Relaxed structures from a DFT study of a free-standing 0.56 nm diameter [010] nanowire of TiSi (Pnma); 6 atoms per repeat

They can include metastable forms, forms that only their symmetry keeps from distorting, and reference structures, such as a clean host or a free molecule. Many lattices were held, and may come from another functional.

A wire (3 Si and 3 Ti atoms), relaxed in PBEsol:
6
Lattice="3.633 0 0 0 16.3 0 0 -8.15 14.1162" pbc="T F F"
Si 2.725 4.185 5.117
Si 0.908 2.739 5.628
Ti 0.908 5.174 6.618
Ti 2.725 2.948 7.465
Si 2.725 5.384 8.304
Ti 0.908 4.022 9.217

A wire (3 Si and 3 Ti atoms), relaxed in r2SCAN:
6
Lattice="3.633 0 0 0 16.3 0 0 -8.15 14.1162" pbc="T F F"
Si 2.725 4.169 5.103
Si 0.908 2.749 5.612
Ti 0.908 5.195 6.612
Ti 2.725 2.922 7.467
Si 2.725 5.388 8.309
Ti 0.908 4.028 9.244

A wire (3 Si and 3 Ti atoms, net moment 2 μB), relaxed in r2SCAN:
6
Lattice="3.633 0 0 0 16.3 0 0 -8.15 14.1162" pbc="T F F"
Si 2.725 4.134 5.059
Si 0.908 2.703 5.564
Ti 0.908 5.157 6.676
Ti 2.725 3.004 7.456
Si 2.725 5.449 8.367
Ti 0.908 4.003 9.227
